Relaxed structures from a DFT study of one H2 molecule in amorphous TiO2

They can include metastable forms, forms that only their symmetry keeps from distorting, and reference structures, such as a clean host or a free molecule. Many lattices were held, and may come from another functional. Learned potentials proposed many of the starting structures, and made any amorphous part.

A cell of the film with one added H2 (2 H, 72 O and 36 Ti atoms), relaxed in r2SCAN+rVV10:
110
Lattice="10.7919 -0.0655 -0.2693 -0.0672 10.9667 -0.2822 -0.2748 -0.2858 10.7165" pbc="T T T"
O 9.629 9.53 -0.275
O 10.588 1.48 -0.199
O 7.006 10.332 -0.089
O 8.36 5.275 -0.014
O 1.154 6.563 0.019
Ti 3.154 10.101 0.008
Ti 7.216 3.365 0.136
O 1.515 10.722 0.101
O 2.652 2.579 0.206
Ti 6.551 6.623 0.212
Ti 4.15 3.65 0.393
O 5.933 4.852 0.416
Ti 10.611 10.789 0.532
O 4.236 0.6 0.768
Ti 0.997 2.89 0.755
O 6.747 1.64 0.947
O 5.471 7.801 1.028
O 3.22 6.542 1.308
O 10.309 5.99 1.405
O 9.171 0.662 1.749
O 3.245 9.341 1.692
O 8.166 3.48 1.754
O 7.678 6.894 1.814
O 1.727 4.364 1.904
Ti 7.383 0.02 2.017
Ti 8.746 5.297 2.012
Ti 1.526 6.294 1.965
O 4.541 3.594 2.212
O 0.471 2.323 2.504
Ti 4.934 8.672 2.536
O 0.41 10.16 2.487
O 5.8 10.199 2.476
O 8.28 9.573 2.935
Ti 9.171 2.19 2.981
O 1.453 7.799 3.022
O 9.921 4.029 3.154
O 7.413 1.39 3.315
Ti 2.165 9.616 3.315
Ti 1.125 3.808 3.61
Ti 7.846 7.714 3.636
Ti 10.001 9.924 3.704
O 1.036 5.657 3.922
O 8.395 5.83 3.869
O 5.941 7.646 3.863
O 9.857 8.008 3.854
Ti 4.501 3.843 3.952
O 2.892 0.288 4.139
O 10.098 0.914 4.13
O 3.908 5.658 4.122
O 3.689 8.657 4.062
O 2.717 3.126 4.428
O 4.984 2.064 4.67
Ti 0.691 7.357 4.806
O 1.017 9.448 4.842
O 8.626 2.735 4.864
O 6.101 4.348 4.861
Ti 9.469 4.65 4.981
Ti 6.807 1.714 5.081
Ti 4.175 7.107 5.09
Ti 3.137 1.462 5.418
O 0.284 3.545 5.498
O 7.91 8.208 5.477
O 10.31 6.216 5.702
O 2.379 7.225 5.736
O 9.689 10.287 5.708
O 7.072 0.098 5.812
Ti 10.444 1.858 5.751
H 2.287 4.443 6.24
O 1.37 1.114 6.251
H 2.218 5.184 6.277
Ti 8.022 9.75 6.45
O 8.429 4.755 6.456
Ti 6.538 4.646 6.595
O 4.817 5.874 6.659
O 4.235 0.759 6.763
O 6.613 2.638 6.752
O 4.336 8.241 6.94
Ti 0.751 10.305 6.904
Ti 9.022 6.756 7.076
O 0.583 8.36 7.199
O 9.674 2.182 7.34
O 7.107 6.436 7.274
O 3.611 3.151 7.38
O 2.575 9.894 7.375
Ti 4.561 10.139 7.531
Ti 2.283 7.976 7.578
O 6.387 9.178 7.725
O 8.833 8.454 7.791
Ti 5.209 2.288 7.921
Ti 3.834 4.875 8.035
Ti 5.719 7.365 8.015
O 2.437 6.172 8.202
O 5.659 4.187 8.287
O 8.314 -0.157 8.521
O 0.136 0.133 8.532
O 9.72 6.044 8.525
O 5.765 0.607 8.558
Ti 9.357 1.276 8.865
O 4.768 6.49 9.328
Ti 7.887 9.171 9.349
O 4.318 9.841 9.301
O 7.955 2.412 9.559
O 7.057 7.508 9.625
O 2.484 8.213 9.611
O 3.217 4.57 9.888
O 5.021 2.386 9.984
Ti 9.922 5.321 10.176
Ti 2.658 6.465 10.206
O -0.173 3.766 10.334
Ti 5.413 0.416 10.436

A cell of the film with one added H2 (2 H, 72 O and 36 Ti atoms), relaxed in r2SCAN+rVV10:
110
Lattice="10.7919 -0.0655 -0.2693 -0.0672 10.9667 -0.2822 -0.2748 -0.2858 10.7165" pbc="T T T"
O 10.633 1.442 -0.223
O 9.534 9.553 -0.234
O 6.971 10.32 -0.117
O 8.365 5.249 -0.025
O 1.172 6.511 0.003
Ti 3.154 10.032 -0.039
O 1.501 10.608 0.045
Ti 7.23 3.333 0.124
O 2.652 2.546 0.23
Ti 6.566 6.584 0.198
Ti 4.156 3.599 0.388
O 5.941 4.813 0.406
Ti 10.615 10.765 0.517
O 4.213 0.552 0.726
Ti 0.997 2.874 0.775
O 6.726 1.623 0.932
O 5.48 7.766 0.998
O 3.222 6.537 1.3
O 10.317 5.982 1.396
O 9.175 0.657 1.731
O 8.185 3.451 1.735
O 3.254 9.306 1.663
O 7.687 6.868 1.794
O 1.736 4.359 1.914
Ti 7.383 0.013 1.988
Ti 8.756 5.274 1.999
Ti 1.523 6.285 1.98
O 4.558 3.532 2.2
O 5.809 10.179 2.447
O 0.47 2.309 2.504
Ti 4.948 8.649 2.506
O 0.422 10.134 2.452
O 8.286 9.55 2.908
Ti 9.199 2.167 2.968
O 1.468 7.778 3.047
O 9.931 4.014 3.145
O 7.427 1.37 3.299
Ti 2.195 9.58 3.294
Ti 1.142 3.834 3.635
Ti 7.866 7.694 3.618
Ti 10.007 9.906 3.661
O 5.952 7.619 3.828
O 9.867 7.989 3.845
Ti 4.519 3.797 3.938
O 1.038 5.649 3.94
O 8.393 5.806 3.851
O 3.717 8.641 4.04
O 2.884 0.276 4.128
O 10.119 0.887 4.121
O 3.952 5.619 4.061
O 2.729 3.132 4.439
O 4.983 2.009 4.655
O 6.125 4.283 4.839
O 1.027 9.46 4.806
O 8.655 2.699 4.858
Ti 0.685 7.385 4.893
Ti 9.464 4.622 4.962
Ti 4.225 7.05 5.043
Ti 6.803 1.669 5.058
Ti 3.123 1.456 5.401
O 0.303 3.546 5.513
O 7.903 8.165 5.459
Ti 10.447 1.857 5.737
O 10.284 6.18 5.689
O 2.446 7.146 5.674
O 9.68 10.238 5.674
O 7.057 0.052 5.786
O 1.361 1.081 6.245
O 8.427 4.706 6.445
Ti 8.03 9.715 6.422
Ti 6.55 4.593 6.579
O 4.841 5.833 6.625
O 6.612 2.582 6.734
O 4.189 0.75 6.775
Ti 0.765 10.273 6.84
O 4.334 8.199 6.924
O 0.618 8.255 6.957
Ti 9.009 6.714 7.066
O 9.701 2.142 7.344
O 3.617 3.198 7.281
O 7.108 6.393 7.261
O 2.561 9.825 7.355
Ti 2.321 7.89 7.492
Ti 4.557 10.107 7.501
O 6.382 9.145 7.699
O 8.837 8.418 7.777
Ti 5.19 2.256 7.885
Ti 3.875 4.857 8.036
Ti 5.728 7.33 7.997
O 2.442 6.076 8.102
O 5.695 4.132 8.276
O 8.308 -0.19 8.492
O 0.125 0.034 8.495
O 5.764 0.58 8.523
O 9.709 5.978 8.502
Ti 9.373 1.225 8.855
H -0.044 8.478 9.175
O 4.78 6.427 9.296
Ti 7.852 9.159 9.329
O 4.318 9.817 9.261
O 7.982 2.358 9.565
O 7.044 7.483 9.603
O 2.57 8.119 9.552
H 0.331 8.103 9.687
O 5.003 2.351 9.948
O 3.222 4.525 9.883
Ti 9.932 5.29 10.164
Ti 2.679 6.392 10.205
O -0.18 3.734 10.344
Ti 5.394 0.395 10.406

A cell of the film with one added H2 (2 H, 72 O and 36 Ti atoms), relaxed in r2SCAN+rVV10:
110
Lattice="10.4854 0.1051 0.0141 0.1136 10.9797 0.2415 0.0164 0.2388 10.7109" pbc="T T T"
Ti 5.448 0.359 0.205
O 10.303 3.545 0.174
H 8.075 5.874 0.343
O 5.887 7.727 0.258
O 4.687 3.182 0.647
O 0.305 7.071 0.605
Ti 2.467 10.559 0.836
O 3.683 0.898 0.948
O 2.315 4.02 0.857
H 8.034 5.63 1.042
Ti 7.345 8.953 0.955
Ti 3.92 4.97 1.156
O 3.52 6.738 1.215
O 6.536 1.265 1.316
Ti 9.908 10.899 1.366
Ti 4.585 8.154 1.649
O 9.538 1.557 1.689
Ti 6.588 3.241 1.84
O 5.688 9.83 1.762
O 8.213 10.351 1.945
O 0.063 5.129 1.995
Ti 9.908 3.353 2.095
O 2.965 9.178 2.103
O 8.153 7.695 2.154
O 5.539 4.822 2.282
Ti 10.118 7.088 2.432
O 1.278 11.026 2.441
O 8.199 3.751 2.535
O 10.399 9.058 2.51
O 5.524 7.387 2.999
Ti 6.865 0.27 3.055
O 0.723 2.693 3.254
O 3.158 4.968 3.293
O 6.232 2.217 3.398
O 1.323 7.166 3.496
Ti 1.448 9.215 3.456
Ti 1.901 1.378 3.68
O 3.509 2.136 3.715
Ti 4.963 5.664 3.886
O 9.099 6.378 3.869
Ti 7.407 7.538 3.918
O 7.021 9.351 4.111
O 8.222 0.63 4.165
O 5.352 0.193 4.429
Ti 2.123 5.82 4.501
O 2.439 10.534 4.546
Ti 5.008 2.143 4.78
O 6.527 6.076 4.832
O 0.473 4.942 4.946
O 3.753 6.752 4.853
O 5.121 4.118 5.142
O 0.584 9.114 5.187
O 1.48 1.506 5.519
O 8.382 7.797 5.564
Ti 9.433 6.102 5.728
O 9.429 2.614 5.795
Ti 6.154 9.86 5.784
O 6.746 1.895 5.922
O 5.246 8.407 5.931
Ti 8.491 1.094 5.964
Ti 0.511 3.379 6.147
Ti 1.596 10.612 6.248
O 2.36 3.686 6.342
Ti 9.58 9.046 6.399
Ti 6.149 4.947 6.495
O 4.34 1.864 6.586
O 2.268 6.354 6.628
O 7.869 10.01 6.597
O 10.23 10.975 6.579
O 8.034 5.23 6.656
Ti 3.793 7.498 6.706
O 10.289 7.312 6.815
O 2.833 9.128 6.84
O 10.348 4.913 7.281
O 5.12 6.139 7.328
Ti 2.701 2.296 7.448
O 2.429 0.302 7.624
Ti 6.036 1.582 7.638
O 5.416 10.613 7.655
O 6.067 3.559 7.803
O 7.728 0.831 7.912
O 0.785 2.411 7.949
Ti 1.074 6.259 8.042
O 9.606 9.265 8.296
Ti 3.827 9.946 8.356
Ti 8.7 4.961 8.489
O 4.256 8.072 8.546
O 6.958 8.305 8.519
Ti 7.856 9.9 8.745
O 8.87 3.253 8.802
O 1.342 7.928 8.831
O 3.346 3.042 9.004
O 6.996 5.592 9.045
Ti 5.79 7.096 9.216
O 1.838 5.413 9.437
O 9.861 6.079 9.427
O 5.548 1.805 9.483
Ti 10.292 2.294 9.576
Ti 5.753 3.948 9.699
Ti 0.118 8.612 9.927
O 9.498 0.774 10.033
O 4.784 5.552 10.162
O 3.758 10.243 10.207
O 6.759 10.444 10.211
O 1.525 1.564 10.526
O 8.752 9.078 10.484
Ti 2.98 2.713 10.751
O 7.126 3.723 10.781
Ti 0.62 5.409 10.817
O 0.922 9.977 10.823

A cell of the film with one added H2 (2 H, 72 O and 36 Ti atoms), relaxed in r2SCAN+rVV10:
110
Lattice="10.4854 0.1051 0.0141 0.1136 10.9797 0.2415 0.0164 0.2388 10.7109" pbc="T T T"
Ti 2.897 2.475 0.093
O 7.125 3.557 0.092
Ti 5.419 0.36 0.166
H 2.836 7.598 0.212
O 5.832 7.762 0.314
O 4.701 3.173 0.63
O 0.495 7.037 0.639
Ti 2.439 10.578 0.81
O 2.358 4.087 0.896
O 3.64 0.924 0.995
Ti 7.36 8.933 0.991
O 9.613 1.522 1.052
Ti 4.041 4.954 1.059
Ti 9.863 10.691 1.154
O 6.511 1.252 1.309
Ti 4.619 8.197 1.726
O 5.709 9.85 1.826
Ti 6.578 3.201 1.864
Ti 9.89 3.256 1.891
O 10.391 5.176 1.934
O 3.764 6.522 1.966
O 2.962 9.141 2.044
O 8.218 10.359 1.958
O 8.143 7.607 2.116
O 5.546 4.746 2.336
O 1.202 10.948 2.331
Ti 10.102 7.006 2.438
O 10.37 8.997 2.418
O 8.232 3.53 2.528
O 0.669 2.557 3.001
Ti 6.798 0.265 3.055
O 5.646 7.532 3.083
O 6.156 2.191 3.396
Ti 1.382 9.148 3.411
O 1.24 7.126 3.496
Ti 1.871 1.324 3.614
O 3.462 2.105 3.727
O 3.081 4.819 3.695
Ti 4.825 5.805 3.776
O 9.088 6.4 3.923
Ti 7.415 7.546 3.958
O 8.208 0.69 4.127
O 7.123 9.389 4.16
O 5.347 0.179 4.444
O 2.394 10.506 4.458
Ti 2.076 5.835 4.666
Ti 4.949 2.22 4.793
O 6.465 6.075 4.786
O 3.677 6.951 4.789
O 0.417 4.895 5.013
O 5.094 4.127 5.144
O 0.504 9.156 5.125
O 1.364 1.488 5.405
O 8.326 7.767 5.678
O 9.382 2.631 5.808
Ti 9.407 6.092 5.776
Ti 6.196 9.897 5.816
Ti 8.467 1.101 5.91
O 6.707 1.91 5.905
O 5.338 8.413 5.947
Ti 0.453 3.363 6.241
Ti 1.553 10.623 6.183
O 2.292 3.622 6.425
Ti 6.131 4.995 6.434
Ti 9.56 9.026 6.429
O 4.301 1.917 6.622
O 10.209 10.96 6.618
O 8.015 5.24 6.736
O 2.38 6.278 6.669
O 10.398 7.305 6.717
Ti 3.835 7.561 6.662
O 7.9 10.062 6.663
O 2.842 9.146 6.774
O 5.197 6.216 7.331
O 10.328 4.918 7.369
O 2.387 0.314 7.56
Ti 5.975 1.674 7.604
Ti 2.65 2.276 7.553
O 5.391 10.678 7.617
O 6.049 3.626 7.82
O 7.701 0.932 7.902
O 0.716 2.366 8.002
Ti 1.12 6.244 8.022
O 9.62 9.154 8.328
Ti 3.842 10.003 8.319
O 4.316 8.165 8.513
Ti 8.71 4.988 8.584
O 7.065 8.443 8.677
O 8.822 3.235 8.843
O 1.405 7.921 8.756
Ti 8.09 10.187 8.865
O 3.336 3.037 9.069
O 7.05 5.667 9.142
Ti 5.919 7.236 9.161
O 1.895 5.421 9.416
O 9.89 6.208 9.447
O 5.589 1.836 9.496
Ti 10.154 2.181 9.605
O 9.402 0.505 9.697
Ti 5.778 3.976 9.71
Ti 0.166 8.477 9.906
O 4.77 5.617 10.161
O 3.831 10.391 10.158
H 3.268 7.871 10.302
O 6.806 10.47 10.256
O 1.527 1.522 10.457
O 10.393 3.836 10.727
O 8.906 9.188 10.661
O 0.97 9.912 10.722
Ti 0.683 5.418 10.8

A cell of the film with one added H2 (2 H, 72 O and 36 Ti atoms), relaxed in r2SCAN+rVV10:
110
Lattice="10.4854 0.1051 0.0141 0.1136 10.9797 0.2415 0.0164 0.2388 10.7109" pbc="T T T"
O 7.131 3.524 0.108
Ti 5.438 0.362 0.214
O 10.293 3.552 0.163
O 5.853 7.736 0.272
O 4.686 3.173 0.642
O 0.352 7.082 0.607
Ti 2.44 10.558 0.778
O 3.661 0.896 0.939
O 2.308 4.017 0.862
Ti 7.34 8.942 0.954
Ti 3.914 4.952 1.175
O 3.525 6.726 1.246
O 6.528 1.258 1.329
Ti 9.886 10.907 1.358
O 9.484 1.56 1.699
Ti 4.579 8.144 1.674
O 5.661 9.823 1.766
Ti 6.598 3.24 1.863
O 10.508 5.244 1.989
O 2.886 9.166 1.99
O 8.192 10.325 1.956
Ti 9.879 3.354 2.079
O 8.157 7.605 2.088
O 1.129 0.059 2.156
O 5.522 4.778 2.301
Ti 10.103 7.079 2.41
O 10.367 9.062 2.497
O 8.191 3.777 2.567
O 5.579 7.316 2.969
Ti 6.865 0.262 3.069
O 0.716 2.72 3.215
O 3.153 4.975 3.308
O 6.244 2.202 3.416
Ti 1.417 9.228 3.414
O 1.33 7.179 3.488
Ti 1.889 1.408 3.656
O 3.515 2.133 3.72
Ti 4.972 5.645 3.899
O 9.115 6.389 3.881
Ti 7.42 7.495 3.897
H 4.144 9.451 3.919
H 4.247 8.74 4.109
O 7.007 9.315 4.098
O 8.222 0.61 4.18
O 5.378 0.192 4.469
Ti 2.122 5.846 4.506
O 2.387 10.575 4.498
Ti 5.013 2.131 4.789
O 6.553 6.051 4.834
O 3.783 6.752 4.865
O 0.482 4.959 4.962
O 5.121 4.111 5.155
O 0.577 9.125 5.17
O 1.466 1.527 5.496
O 8.387 7.802 5.562
Ti 9.431 6.111 5.746
O 9.43 2.629 5.788
Ti 6.192 9.814 5.794
O 6.762 1.932 5.939
Ti 8.492 1.11 5.971
O 5.363 8.328 6.042
Ti 0.509 3.393 6.168
Ti 1.587 10.631 6.22
O 2.361 3.686 6.35
Ti 9.587 9.048 6.391
Ti 6.15 4.934 6.51
O 4.352 1.868 6.601
O 2.283 6.356 6.63
O 7.877 10.014 6.603
O 10.234 10.981 6.585
O 8.026 5.268 6.705
Ti 3.815 7.495 6.726
O 10.307 7.323 6.808
O 2.885 9.139 6.768
O 10.345 4.932 7.301
Ti 2.702 2.294 7.446
O 5.122 6.102 7.37
O 2.421 0.299 7.589
Ti 6.047 1.591 7.649
O 5.435 10.616 7.655
O 6.087 3.572 7.835
O 7.735 0.832 7.915
O 0.777 2.414 7.938
Ti 1.088 6.272 8.036
O 9.595 9.255 8.294
Ti 3.837 9.954 8.322
Ti 8.694 4.992 8.528
O 6.951 8.308 8.543
O 4.245 8.077 8.554
O 8.858 3.274 8.796
O 1.355 7.945 8.81
Ti 7.852 9.898 8.754
O 3.348 3.032 9
O 7.009 5.619 9.121
Ti 5.784 7.092 9.236
O 1.839 5.413 9.432
O 5.571 1.813 9.496
O 9.858 6.118 9.456
Ti 10.277 2.308 9.567
Ti 5.766 3.957 9.729
Ti 0.114 8.599 9.915
O 9.466 0.803 10.042
O 4.775 5.551 10.182
O 3.747 10.287 10.156
O 6.752 10.439 10.225
O 1.507 1.584 10.497
O 8.752 9.09 10.489
Ti 2.971 2.711 10.744
Ti 0.626 5.418 10.813
O 0.88 9.997 10.779

A cell of the film with one added H2 (2 H, 72 O and 36 Ti atoms), relaxed in r2SCAN+rVV10:
110
Lattice="10.4854 0.1051 0.0141 0.1136 10.9797 0.2415 0.0164 0.2388 10.7109" pbc="T T T"
Ti 2.959 2.463 0.08
Ti 5.44 0.33 0.226
O 10.318 3.533 0.192
Ti 0.624 5.166 0.15
O 5.877 7.712 0.298
O 4.691 3.169 0.683
O 0.351 7.059 0.653
O 2.315 4.011 0.902
Ti 2.462 10.557 0.875
O 3.681 0.891 0.99
Ti 7.349 8.923 0.987
Ti 3.922 4.968 1.181
O 6.527 1.244 1.341
O 3.512 6.728 1.268
Ti 9.903 10.865 1.382
O 9.526 1.527 1.699
Ti 4.58 8.15 1.694
Ti 6.557 3.224 1.835
O 5.688 9.812 1.794
O 10.526 5.217 2.037
O 8.207 10.315 1.982
Ti 9.904 3.323 2.088
O 8.145 7.596 2.133
O 2.964 9.171 2.14
O 5.522 4.815 2.32
O 8.191 3.759 2.437
Ti 10.104 7.058 2.462
O 10.384 9.035 2.539
O 1.268 11.006 2.462
O 5.522 7.381 3.033
Ti 6.872 0.26 3.081
O 0.712 2.667 3.266
O 6.25 2.221 3.426
O 3.143 4.958 3.358
O 1.31 7.149 3.537
Ti 1.437 9.197 3.482
Ti 1.901 1.373 3.715
O 3.515 2.129 3.755
Ti 4.936 5.661 3.922
O 9.096 6.369 3.92
Ti 7.415 7.514 3.943
O 7.029 9.329 4.137
O 8.229 0.612 4.199
O 5.364 0.185 4.447
H 7.761 4.168 4.494
Ti 2.108 5.816 4.556
O 2.439 10.526 4.566
Ti 5.02 2.142 4.804
O 6.51 6.106 4.88
O 3.741 6.766 4.886
O 0.463 4.924 5.01
H 7.968 3.725 5.054
O 5.118 4.122 5.166
O 0.589 9.112 5.21
O 1.488 1.497 5.552
O 8.399 7.801 5.593
Ti 9.428 6.101 5.794
Ti 6.166 9.853 5.809
O 9.459 2.555 5.903
Ti 8.498 1.043 6.013
O 6.757 1.859 5.954
O 5.252 8.407 5.977
Ti 0.515 3.374 6.23
Ti 1.612 10.602 6.275
O 2.362 3.675 6.395
Ti 9.596 9.03 6.433
Ti 6.163 4.955 6.517
O 4.357 1.872 6.62
O 7.879 9.998 6.633
O 10.247 10.946 6.63
O 2.287 6.331 6.677
Ti 3.802 7.495 6.748
O 8.011 5.371 6.816
O 10.328 7.308 6.832
O 2.835 9.12 6.872
O 10.329 4.912 7.349
O 5.131 6.119 7.37
Ti 2.725 2.285 7.492
O 2.448 0.298 7.653
Ti 6.05 1.575 7.673
O 5.421 10.612 7.682
O 6.101 3.565 7.833
O 7.736 0.813 7.955
O 0.806 2.405 8.002
Ti 1.086 6.242 8.076
O 9.608 9.224 8.335
Ti 3.84 9.942 8.393
Ti 8.683 4.979 8.601
O 4.258 8.069 8.581
O 6.96 8.301 8.558
O 8.873 3.248 8.838
Ti 7.871 9.884 8.784
O 1.358 7.906 8.867
O 3.37 3.038 9.048
O 6.99 5.611 9.179
Ti 5.797 7.095 9.27
O 5.548 1.784 9.511
O 1.837 5.382 9.466
O 9.853 6.097 9.508
Ti 10.28 2.282 9.602
Ti 5.724 3.945 9.718
Ti 0.132 8.583 9.965
O 9.503 0.746 10.052
O 4.741 5.541 10.185
O 3.779 10.248 10.243
O 6.763 10.418 10.248
O 8.772 9.077 10.531
O 1.53 1.553 10.559
O 7.11 3.717 10.782
O 0.933 9.958 10.845

A cell of the film with one added H2 (2 H, 72 O and 36 Ti atoms), relaxed in r2SCAN+rVV10:
110
Lattice="10.4854 0.1051 0.0141 0.1136 10.9797 0.2415 0.0164 0.2388 10.7109" pbc="T T T"
O 7.088 3.544 0.09
Ti 0.641 5.19 0.136
Ti 5.415 0.352 0.183
O 10.372 3.554 0.244
O 5.863 7.744 0.262
O 4.667 3.191 0.623
O 0.354 7.093 0.623
O 2.329 4.067 0.846
Ti 7.346 8.941 0.937
Ti 2.454 10.565 0.851
O 3.655 0.916 0.952
Ti 3.936 4.987 1.143
O 3.514 6.752 1.221
O 6.509 1.27 1.288
Ti 9.899 10.914 1.384
O 9.521 1.561 1.745
Ti 4.575 8.164 1.659
O 5.694 9.849 1.795
Ti 6.617 3.27 1.858
O 8.2 10.334 1.925
O 10.527 5.262 2.026
Ti 9.935 3.357 2.116
O 8.139 7.612 2.087
O 2.957 9.186 2.103
O 5.537 4.822 2.286
Ti 10.09 7.095 2.421
O 1.272 11.022 2.434
O 8.206 3.789 2.538
O 10.37 9.069 2.523
Ti 6.785 0.24 2.977
O 5.515 7.383 2.997
O 0.873 2.719 3.128
O 3.156 4.977 3.314
O 6.254 2.205 3.386
O 1.323 7.183 3.5
Ti 1.428 9.202 3.461
Ti 1.947 1.374 3.657
O 3.551 2.122 3.686
Ti 4.948 5.661 3.891
O 9.094 6.413 3.886
Ti 7.4 7.52 3.904
O 8.19 0.574 4.097
O 7.018 9.327 4.094
O 5.315 0.161 4.353
Ti 2.109 5.836 4.512
O 2.434 10.51 4.535
Ti 5.034 2.133 4.768
O 6.518 6.09 4.839
O 3.757 6.763 4.863
O 0.455 4.982 4.956
O 5.145 4.109 5.138
O 0.568 9.115 5.201
O 9.61 2.56 5.289
O 1.554 1.502 5.513
O 8.362 7.813 5.574
Ti 9.41 6.125 5.749
Ti 8.558 1.159 5.777
Ti 6.166 9.887 5.754
O 6.694 1.749 5.885
O 5.245 8.444 5.946
Ti 0.49 3.382 6.131
Ti 1.591 10.615 6.23
O 2.308 3.703 6.316
Ti 9.552 9.072 6.4
Ti 6.131 4.968 6.511
O 10.206 11.027 6.518
O 4.303 1.884 6.57
O 2.252 6.381 6.62
O 7.863 10.046 6.598
H 8.263 3.007 6.747
O 8.004 5.261 6.688
Ti 3.792 7.525 6.699
O 2.821 9.145 6.836
O 10.25 7.328 6.852
O 10.3 4.917 7.287
O 5.103 6.157 7.34
Ti 2.673 2.271 7.399
H 8.406 2.693 7.409
O 2.383 0.306 7.642
Ti 6.011 1.547 7.645
O 5.367 10.63 7.654
O 6.064 3.555 7.795
O 0.674 2.397 7.882
O 7.663 0.815 7.994
Ti 1.066 6.268 8.027
O 9.625 9.317 8.291
Ti 3.801 9.957 8.367
O 4.238 8.094 8.547
O 6.949 8.326 8.516
Ti 8.698 5.063 8.558
Ti 7.866 9.934 8.746
O 1.349 7.927 8.833
O 3.272 3.014 8.976
O 8.9 3.396 9.037
O 6.98 5.631 9.083
Ti 5.785 7.134 9.213
O 1.806 5.379 9.403
O 5.503 1.813 9.483
O 9.852 6.141 9.488
Ti 10.325 2.31 9.607
Ti 5.743 3.964 9.701
Ti 0.125 8.614 9.927
O 9.487 0.816 10.063
O 4.761 5.562 10.148
O 3.767 10.261 10.223
O 6.732 10.428 10.22
O 1.507 1.581 10.525
O 8.757 9.087 10.473
Ti 2.969 2.736 10.742
O 0.91 9.993 10.816

A cell of the film with one added H2 (2 H, 72 O and 36 Ti atoms), relaxed in r2SCAN+rVV10:
110
Lattice="10.5859 0.2102 0.2485 0.2099 10.8415 0.0935 0.2492 0.0987 10.7873" pbc="T T T"
O 4.968 10.312 0.203
O 7.523 3.663 0.262
Ti 4.112 8.359 0.543
O 10.188 9.675 0.493
O 6.762 1.201 0.615
O 4.372 4.448 0.727
O 1.636 4.87 0.666
Ti 5.749 2.715 0.778
O 0.256 6.903 0.792
Ti 3.302 0.383 0.855
O 9.514 4.662 0.943
Ti 6.676 10.257 0.903
O 3.307 6.828 1.214
O 1.358 0.118 1.303
O 7.308 6.293 1.32
O 4.227 1.814 1.393
O 9.649 1.862 1.434
O 5.918 8.247 1.405
Ti 1.635 6.209 1.98
Ti 7.968 4.625 2.07
Ti 10.267 8.69 2.053
O 6.178 3.816 2.258
O 3.694 9.819 2.293
Ti 0.208 1.103 2.452
O 1.537 2.38 2.566
Ti 4.53 4.888 2.58
O 1.456 8.168 2.574
O 8.692 8.136 2.742
O 6.96 10.289 2.688
Ti 6.997 7.444 2.92
O 2.665 4.931 3.06
O 10.274 10.256 3.133
O 8.604 3.479 3.29
O 0.204 6.074 3.297
O 5.129 6.388 3.407
Ti 2.442 9.415 3.545
O 7.664 5.846 3.746
Ti 2.456 3.16 3.877
O 4.4 3.528 3.924
O 1.42 0.086 4.214
O 6.718 1.443 4.319
O 9.741 1.467 4.359
O 6.286 8.403 4.399
Ti 6.807 10.241 4.467
O 3.472 8.507 4.693
Ti 8.248 2.555 4.843
O 3.279 1.705 4.921
Ti 10.131 10.485 5.014
Ti 5.194 2.242 5.086
Ti 10.53 7.004 5.133
Ti 4.699 7.188 5.139
O 1.19 3.008 5.167
O 0.527 8.576 5.163
O 8.436 9.983 5.225
O 6.665 3.695 5.255
O 5.325 10.802 5.545
Ti 7.572 5.241 5.574
O 9.156 4.092 5.817
O 3.625 5.901 5.789
O 0.963 5.72 5.897
Ti 1.686 1.227 5.979
O 8.925 6.741 6.024
O 6.142 6.33 6.137
O 8.251 1.667 6.602
O 2.688 10.221 6.712
O 10.823 11.07 6.747
Ti 10.784 4.316 6.843
O 5.094 2.539 6.897
Ti 4.506 9.941 6.94
O 4.914 8.164 7.055
Ti 1.17 9.03 7.072
O 0.318 2.278 7.291
Ti 2.618 5.823 7.34
O 2.161 7.634 7.288
H 7.026 9.504 7.433
H 7.049 10.246 7.369
O 2.711 1.726 7.475
O 1.882 4.136 7.518
O 7.446 5.151 7.663
O 9.974 8.358 7.831
Ti 9.336 1.35 7.917
Ti 5.847 6.615 8.035
Ti 8.952 6.786 7.989
O 4.748 0.183 8.24
O 10.02 5.308 8.3
Ti 4.413 1.945 8.422
O 4.219 5.688 8.472
O 7.349 7.664 8.481
Ti 1.593 2.447 8.878
O 0.9 9.552 8.853
O 8.947 10.693 8.872
O 8.707 2.81 9.044
Ti 7.226 4.03 9.186
O 1.837 6.021 9.278
O 5.812 2.886 9.53
O 3.251 3.36 9.487
Ti 9.616 9.198 9.568
O 10.825 1.451 9.807
O 0.554 3.68 9.796
O 6.575 5.677 9.807
O 9.318 7.116 9.943
O 5.29 7.769 9.909
O 2.721 1.034 9.958
Ti 3.332 5.003 10.231
Ti 1.488 10.521 10.345
Ti 10.879 5.863 10.473
Ti 7.08 7.395 10.594
O 2.903 9.344 10.631
O 7.953 9.166 10.665
Ti 9.653 3.008 10.764
